Relaxed structures: Cmcm VB(010) on P63/mmc Mg(10-11)

8 cells of VB(010) on 4 of Mg(10-11), with [001] along [2-1-1-3]; the film is strained by +3.5% and +0.0% in the plane and −0.4% along its normal. The learned potential PET-MAD placed the film on the substrate, for up to three pairs of terminations. DFT then relaxed up to 6 Å on each side of the interface, with the rest of the substrate held and the rest of the film rigid, and the same atoms of each slab alone.

The interface (48 B, 40 Mg and 48 V atoms), relaxed in r2SCAN+rVV10:
136
Lattice="1.5709 5.9012 0 -10.9962 5.9012 0 0 0 35.84" pbc="T T F"
Mg 0.004 1.499 6.941
Mg -7.851 7.4 6.941
Mg -4.709 7.4 6.941
Mg -1.567 7.4 6.941
Mg -6.28 4.687 7.287
Mg -3.138 4.687 7.287
Mg 0.004 4.687 7.287
Mg -7.851 10.588 7.287
Mg -4.709 2.832 9.324
Mg -1.567 2.832 9.324
Mg -9.421 8.733 9.324
Mg -6.28 8.733 9.324
Mg 0.001 0.087 9.745
Mg -7.853 5.988 9.745
Mg -4.711 5.988 9.745
Mg -1.57 5.988 9.745
Mg -6.284 4.136 11.752
Mg -3.142 4.136 11.752
Mg 0 4.136 11.752
Mg -7.854 10.037 11.752
Mg -1.571 1.394 12.154
Mg -9.425 7.295 12.154
Mg -6.284 7.295 12.154
Mg -3.142 7.295 12.154
Mg -7.988 5.46 14.151
Mg -9.558 11.042 14.34
Mg -1.658 5.558 14.354
Mg -7.599 8.506 14.446
Mg -4.823 5.988 14.452
Mg 0.212 2.316 14.632
Mg -2.878 2.772 14.575
Mg -4.364 9.048 14.565
Mg -1.595 0.906 16.901
Mg -0.849 3.896 16.946
Mg -3.79 4.552 16.941
Mg -6.718 5.302 16.95
Mg -9.624 6.111 16.917
Mg -3.009 7.483 16.915
Mg -5.962 8.247 16.981
Mg -8.912 9.088 16.99
V 0.243 2.018 18.825
V -2.706 2.742 18.826
V -5.653 3.473 18.834
V 1.034 4.978 18.837
V -1.913 5.7 18.828
V -4.861 6.424 18.829
V -7.807 7.176 18.832
V -7.021 10.132 18.84
B -1.623 0.91 19.449
B -0.835 3.859 19.453
B -3.781 4.585 19.454
B -6.726 5.326 19.458
B -9.674 6.076 19.454
B -2.999 7.537 19.451
B -5.942 8.277 19.46
B -8.887 9.025 19.462
B -1.23 2.383 20.444
B -4.175 3.113 20.446
B -0.444 5.333 20.449
B -3.388 6.064 20.447
B -6.333 6.803 20.449
B -9.281 7.548 20.447
B -7.12 3.853 20.452
B -8.495 10.499 20.453
V -0.151 0.54 21.118
V 0.634 3.49 21.118
V -2.309 4.223 21.115
V -5.252 4.958 21.118
V -8.2 5.702 21.119
V -1.524 7.174 21.116
V -4.468 7.908 21.119
V -7.415 8.651 21.12
V -1.229 2.381 22.776
V -4.175 3.117 22.776
V -7.12 3.855 22.778
V -0.444 5.332 22.777
V -3.389 6.068 22.777
V -6.334 6.806 22.778
V -9.28 7.545 22.777
V -8.495 10.495 22.778
B -0.149 0.536 23.442
B 0.637 3.486 23.442
B -2.309 4.224 23.442
B -5.254 4.962 23.442
B -8.2 5.699 23.442
B -1.523 7.175 23.442
B -4.469 7.912 23.442
B -7.414 8.65 23.442
B 0.243 2.012 24.449
B -2.703 2.749 24.449
B -5.648 3.487 24.449
B 1.028 4.962 24.449
B -1.917 5.7 24.449
B -4.862 6.438 24.449
B -7.808 7.175 24.449
B -7.022 10.126 24.449
V -1.622 0.905 25.104
V -0.836 3.856 25.104
V -3.782 4.594 25.104
V -6.727 5.331 25.104
V -9.673 6.069 25.104
V -2.996 7.544 25.104
V -5.942 8.282 25.104
V -8.887 9.02 25.104
V 0.244 2.01 26.75
V -2.701 2.748 26.75
V -5.647 3.486 26.75
V 1.03 4.961 26.75
V -1.916 5.699 26.75
V -4.861 6.436 26.75
V -7.807 7.174 26.75
V -7.021 10.125 26.75
B -1.621 0.904 27.413
B -0.836 3.855 27.413
B -3.781 4.593 27.413
B -6.727 5.33 27.413
B -9.672 6.068 27.413
B -2.996 7.543 27.413
B -5.941 8.281 27.413
B -8.887 9.019 27.413
B -1.228 2.378 28.432
B -4.174 3.116 28.432
B -7.119 3.854 28.432
B -0.443 5.329 28.432
B -3.388 6.067 28.432
B -6.334 6.804 28.432
B -9.279 7.542 28.432
B -8.494 10.493 28.432
V -0.149 0.535 28.964
V 0.636 3.485 28.964
V -2.309 4.223 28.964
V -5.254 4.961 28.964
V -8.2 5.698 28.964
V -1.523 7.174 28.964
V -4.469 7.911 28.964
V -7.414 8.649 28.964

The strained slab of Cmcm VB(010) alone (48 B and 48 V atoms), relaxed in r2SCAN+rVV10:
96
Lattice="1.5709 5.9012 0 -10.9962 5.9012 0 0 0 24" pbc="T T F"
V 0.245 2.016 6.925
V -2.701 2.754 6.925
V -5.646 3.492 6.925
V 1.03 4.967 6.925
V -1.915 5.704 6.925
V -4.861 6.442 6.925
V -7.806 7.18 6.925
V -7.021 10.13 6.925
B -1.621 0.91 7.499
B -0.835 3.86 7.499
B -3.781 4.598 7.499
B -6.726 5.336 7.499
B -9.671 6.073 7.499
B -2.995 7.549 7.499
B -5.941 8.286 7.499
B -8.886 9.024 7.499
B -1.228 2.385 8.514
B -4.173 3.123 8.514
B -7.119 3.86 8.514
B -0.442 5.336 8.514
B -3.388 6.073 8.514
B -6.333 6.811 8.514
B -9.279 7.549 8.514
B -8.493 10.499 8.514
V -0.148 0.541 9.167
V 0.637 3.492 9.167
V -2.308 4.229 9.167
V -5.253 4.967 9.167
V -8.199 5.705 9.167
V -1.523 7.18 9.167
V -4.468 7.918 9.167
V -7.413 8.655 9.167
V -1.228 2.385 10.834
V -4.173 3.123 10.834
V -7.119 3.861 10.834
V -0.443 5.336 10.834
V -3.388 6.074 10.834
V -6.333 6.811 10.834
V -9.279 7.549 10.834
V -8.493 10.499 10.834
B -0.148 0.541 11.499
B 0.638 3.492 11.499
B -2.308 4.229 11.499
B -5.253 4.967 11.499
B -8.198 5.705 11.499
B -1.522 7.18 11.499
B -4.467 7.917 11.499
B -7.413 8.655 11.499
B 0.244 2.017 12.505
B -2.701 2.754 12.505
B -5.647 3.492 12.505
B 1.03 4.967 12.505
B -1.916 5.705 12.505
B -4.861 6.443 12.505
B -7.807 7.18 12.505
B -7.021 10.131 12.505
V -1.621 0.911 13.16
V -0.835 3.861 13.16
V -3.781 4.599 13.16
V -6.726 5.336 13.16
V -9.671 6.074 13.16
V -2.995 7.549 13.16
V -5.941 8.287 13.16
V -8.886 9.025 13.16
V 0.245 2.015 14.806
V -2.7 2.753 14.806
V -5.646 3.491 14.806
V 1.031 4.966 14.806
V -1.915 5.704 14.806
V -4.86 6.441 14.806
V -7.806 7.179 14.806
V -7.02 10.13 14.806
B -1.62 0.91 15.469
B -0.835 3.86 15.469
B -3.78 4.598 15.469
B -6.726 5.335 15.469
B -9.671 6.073 15.469
B -2.995 7.548 15.469
B -5.94 8.286 15.469
B -8.886 9.024 15.469
B -1.227 2.383 16.489
B -4.173 3.121 16.489
B -7.118 3.859 16.489
B -0.442 5.334 16.489
B -3.387 6.072 16.489
B -6.332 6.809 16.489
B -9.278 7.547 16.489
B -8.492 10.498 16.489
V -0.148 0.54 17.021
V 0.638 3.49 17.021
V -2.308 4.228 17.021
V -5.253 4.966 17.021
V -8.198 5.703 17.021
V -1.522 7.179 17.021
V -4.468 7.916 17.021
V -7.413 8.654 17.021

The interface (48 B, 40 Mg and 48 V atoms), relaxed in r2SCAN+rVV10:
136
Lattice="1.5709 5.9012 0 -10.9962 5.9012 0 0 0 35.84" pbc="T T F"
Mg 0.004 1.499 6.722
Mg -7.851 7.4 6.722
Mg -4.709 7.4 6.722
Mg -1.567 7.4 6.722
Mg -6.28 4.687 7.068
Mg -3.138 4.687 7.068
Mg 0.004 4.687 7.068
Mg -7.851 10.588 7.068
Mg -4.709 2.832 9.105
Mg -1.567 2.832 9.105
Mg -9.421 8.733 9.105
Mg -6.28 8.733 9.105
Mg 0.001 0.087 9.526
Mg -7.853 5.988 9.526
Mg -4.711 5.988 9.526
Mg -1.57 5.988 9.526
Mg -6.284 4.136 11.533
Mg -3.142 4.136 11.533
Mg 0 4.136 11.533
Mg -7.854 10.037 11.533
Mg -1.571 1.394 11.935
Mg -9.425 7.295 11.935
Mg -6.284 7.295 11.935
Mg -3.142 7.295 11.935
Mg -4.757 5.485 13.978
Mg -1.623 5.541 13.967
Mg -7.947 5.349 14.076
Mg -9.501 11.467 14.092
Mg -3.008 2.741 14.261
Mg 0.14 2.782 14.331
Mg -7.747 8.45 14.341
Mg -4.571 8.588 14.263
Mg -3.176 6.9 16.503
Mg -1.546 1.472 16.596
Mg -4.262 4.035 16.626
Mg -6.395 6.434 16.568
Mg -9.46 6.909 16.585
Mg -0.951 4.495 16.66
Mg -5.906 9.421 16.699
Mg -8.924 9.934 16.675
B -1.169 3.218 18.647
B -6.997 4.759 18.635
B -9.968 5.462 18.612
B -0.374 6.163 18.62
B -6.236 7.708 18.625
B -9.201 8.412 18.624
B -4.083 3.984 18.836
B -3.301 6.939 18.778
V -0.065 1.391 19.124
V -3.03 2.134 19.108
V 0.694 4.344 19.137
V -2.264 5.08 19.127
V -5.132 5.841 19.11
V -8.088 6.582 19.129
V -4.35 8.79 19.11
V -7.326 9.537 19.144
V -1.144 3.239 20.818
V -7.027 4.732 20.813
V -9.974 5.464 20.799
V -0.359 6.194 20.806
V -6.245 7.682 20.807
V -9.192 8.409 20.804
V -4.084 3.984 20.896
V -3.299 6.938 20.871
B -0.062 1.4 21.439
B -3.001 2.136 21.449
B 0.725 4.352 21.442
B -5.171 5.835 21.448
B -8.111 6.571 21.441
B -4.387 8.785 21.448
B -7.325 9.522 21.444
B -2.213 5.088 21.452
B 0.336 2.876 22.483
B -2.598 3.612 22.506
B -5.573 4.36 22.503
B -8.507 5.096 22.481
B 1.12 5.827 22.48
B -1.816 6.564 22.499
B -4.784 7.31 22.498
B -7.72 8.046 22.482
V -9.584 6.936 23.149
V -8.798 9.887 23.149
V -1.526 1.767 23.153
V -4.479 2.51 23.159
V -0.739 4.719 23.153
V -3.693 5.462 23.159
V -6.645 6.204 23.152
V -5.859 9.154 23.154
V 0.332 2.88 24.79
V -2.613 3.617 24.79
V -5.559 4.355 24.79
V -8.504 5.093 24.79
V 1.118 5.83 24.79
V -1.828 6.568 24.79
V -4.773 7.306 24.79
V -7.719 8.043 24.79
B -1.533 1.773 25.452
B -4.478 2.511 25.452
B -0.747 4.724 25.452
B -3.693 5.461 25.452
B -6.638 6.199 25.452
B -9.584 6.937 25.452
B -5.853 9.15 25.452
B -8.798 9.887 25.452
B -1.14 3.247 26.489
B -4.086 3.985 26.489
B -7.031 4.723 26.489
B -9.977 5.46 26.489
B -0.355 6.198 26.489
B -3.3 6.936 26.489
B -6.246 7.673 26.489
B -9.191 8.411 26.489
V -0.06 1.403 27.095
V -3.005 2.141 27.095
V 0.726 4.354 27.095
V -2.22 5.092 27.095
V -5.165 5.829 27.095
V -8.111 6.567 27.095
V -4.38 8.78 27.095
V -7.325 9.518 27.095
V -1.141 3.247 28.864
V -4.086 3.985 28.864
V -7.031 4.723 28.864
V -9.977 5.46 28.864
V -0.355 6.198 28.864
V -3.301 6.936 28.864
V -6.246 7.673 28.864
V -9.191 8.411 28.864
B -0.059 1.401 29.189
B -3.004 2.139 29.189
B 0.727 4.351 29.189
B -2.219 5.089 29.189
B -5.164 5.827 29.189
B -8.11 6.564 29.189
B -4.379 8.777 29.189
B -7.324 9.515 29.189

The strained slab of Cmcm VB(010) alone (48 B and 48 V atoms), relaxed in r2SCAN+rVV10:
96
Lattice="1.5709 5.9012 0 -10.9962 5.9012 0 0 0 24" pbc="T T F"
B -1.132 3.245 6.705
B -4.077 3.983 6.705
B -7.022 4.72 6.705
B -9.968 5.458 6.705
B -0.346 6.196 6.705
B -3.292 6.933 6.705
B -6.237 7.671 6.705
B -9.182 8.409 6.705
V -0.052 1.402 7.12
V -2.997 2.139 7.12
V 0.733 4.352 7.12
V -2.212 5.09 7.12
V -5.157 5.827 7.12
V -8.103 6.565 7.12
V -4.372 8.778 7.12
V -7.317 9.516 7.12
V -1.133 3.246 8.864
V -4.078 3.983 8.864
V -7.023 4.721 8.864
V -9.969 5.459 8.864
V -0.347 6.196 8.864
V -3.292 6.934 8.864
V -6.238 7.672 8.864
V -9.183 8.409 8.864
B -0.052 1.402 9.472
B -2.998 2.139 9.472
B 0.733 4.352 9.472
B -2.212 5.09 9.472
B -5.158 5.827 9.472
B -8.103 6.565 9.472
B -4.372 8.778 9.472
B -7.318 9.516 9.472
B 0.34 2.877 10.518
B -2.605 3.615 10.518
B -5.551 4.352 10.518
B -8.496 5.09 10.518
B 1.126 5.828 10.518
B -1.82 6.565 10.518
B -4.765 7.303 10.518
B -7.71 8.04 10.518
V -1.525 1.771 11.181
V -4.471 2.508 11.181
V -0.74 4.721 11.181
V -3.685 5.459 11.181
V -6.63 6.197 11.181
V -9.576 6.934 11.181
V -5.845 9.147 11.181
V -8.79 9.885 11.181
V 0.34 2.877 12.819
V -2.606 3.615 12.819
V -5.551 4.353 12.819
V -8.496 5.09 12.819
V 1.125 5.828 12.819
V -1.82 6.566 12.819
V -4.766 7.303 12.819
V -7.711 8.041 12.819
B -1.525 1.771 13.481
B -4.47 2.508 13.481
B -0.74 4.721 13.481
B -3.685 5.459 13.481
B -6.63 6.197 13.481
B -9.576 6.934 13.481
B -5.845 9.147 13.481
B -8.79 9.885 13.481
B -1.133 3.245 14.518
B -4.078 3.982 14.518
B -7.023 4.72 14.518
B -9.969 5.458 14.518
B -0.347 6.195 14.518
B -3.293 6.933 14.518
B -6.238 7.671 14.518
B -9.183 8.408 14.518
V -0.052 1.401 15.124
V -2.997 2.139 15.124
V 0.733 4.352 15.124
V -2.212 5.089 15.124
V -5.157 5.827 15.124
V -8.103 6.565 15.124
V -4.372 8.778 15.124
V -7.317 9.515 15.124
V -1.133 3.245 16.893
V -4.078 3.983 16.893
V -7.024 4.72 16.893
V -9.969 5.458 16.893
V -0.348 6.196 16.893
V -3.293 6.933 16.893
V -6.238 7.671 16.893
V -9.184 8.408 16.893
B -0.051 1.398 17.218
B -2.997 2.136 17.218
B 0.734 4.349 17.218
B -2.211 5.087 17.218
B -5.157 5.824 17.218
B -8.102 6.562 17.218
B -4.371 8.775 17.218
B -7.316 9.512 17.218
